Relaxed structures: GaAs/In0.25Al0.125Ga0.625As on GaAs(001)

Each layer is strained to the substrate's lattice, and an alloy is one quasirandom cell.

A superlattice of the two layers (Al4As48Ga37In7), relaxed in r2SCAN:
96
Lattice="7.9917 0 0 0 7.9917 0 0 0 34.5537" pbc="T T T"
Ga 0.016 4.014 0.729
Ga 3.98 4.014 0.731
Ga 0.016 7.967 0.677
Ga 3.98 7.969 0.681
As 1.997 4.018 2.15
As 5.994 3.999 2.112
As 1.997 7.965 2.115
As 5.995 7.985 2.078
Ga 1.997 1.99 3.512
Ga 5.994 1.991 3.506
Ga 5.994 5.999 3.513
Ga 1.998 5.999 3.557
As 3.998 1.994 4.921
As 7.99 1.994 4.921
As 4.006 5.997 4.939
As 7.981 5.997 4.939
Ga 3.999 0.003 6.339
Ga 7.989 0.003 6.338
Ga 3.999 3.992 6.337
Ga 7.989 3.993 6.337
As 1.997 0.001 7.741
As 5.994 0.003 7.745
As 1.997 3.996 7.748
As 5.994 3.994 7.752
Ga 1.997 1.993 9.154
Ga 5.994 1.993 9.154
Ga 1.997 6 9.155
Ga 5.994 6 9.154
As 3.998 1.988 10.558
As 7.989 1.988 10.561
As 3.997 6.006 10.563
As 7.99 6.006 10.566
Ga 3.999 3.993 11.944
Ga 7.987 3.994 11.949
Ga 3.998 0.005 11.991
Ga 7.988 0.005 11.995
As 1.999 3.987 13.334
As 1.999 0.014 13.405
As 5.991 0.005 13.422
As 5.991 3.996 13.353
Ga 2 2.034 14.799
Ga 5.99 2.033 14.807
Ga 2.001 5.964 14.751
Ga 5.989 5.966 14.797
As 0.003 2.083 16.205
As 3.99 2.094 16.22
As 0.023 5.918 16.162
As 3.971 5.902 16.178
Ga 0.021 4.022 17.676
Al 3.97 4.02 17.714
In 0.03 7.976 17.724
In 3.964 7.974 17.726
As 6.01 4.089 19.07
As 1.974 3.993 19.172
As 5.995 7.891 19.295
As 1.995 0.006 19.401
Al 1.969 2.055 20.701
In 6.022 2.058 20.683
Ga 1.978 5.937 20.693
Ga 6.021 5.927 20.683
As 3.903 2.108 22.143
As 4.003 5.881 22.062
As 0.09 2.002 22.245
As 0 5.971 22.158
Ga 0.01 4.006 23.614
Ga 3.985 4.013 23.609
Ga 0.013 7.967 23.626
In 3.988 7.971 23.602
As 1.998 4.011 25.021
As 5.993 3.998 25.006
As 6.083 7.99 25.133
As 1.912 7.983 25.15
Ga 1.981 2.049 26.483
Ga 6.012 2.046 26.485
Ga 1.982 5.948 26.481
Ga 6.012 5.947 26.483
As 0.003 2.107 27.918
As 3.995 2.091 27.879
As 0.014 5.887 27.895
As 3.985 5.902 27.856
Ga 0.017 4.013 29.43
Al 3.977 4.013 29.385
In 0.026 7.979 29.409
In 3.971 7.978 29.398
As 5.98 4.084 30.79
As 2.011 3.989 30.879
As 5.991 7.895 30.978
As 2.002 0.006 31.071
Al 1.999 2.04 32.394
In 5.992 2.044 32.39
Ga 2.001 5.948 32.38
Ga 5.992 5.941 32.38
As 0.001 5.96 33.803
As 3.996 5.963 33.808
As 0.095 2.021 33.896
As 3.9 2.021 33.901
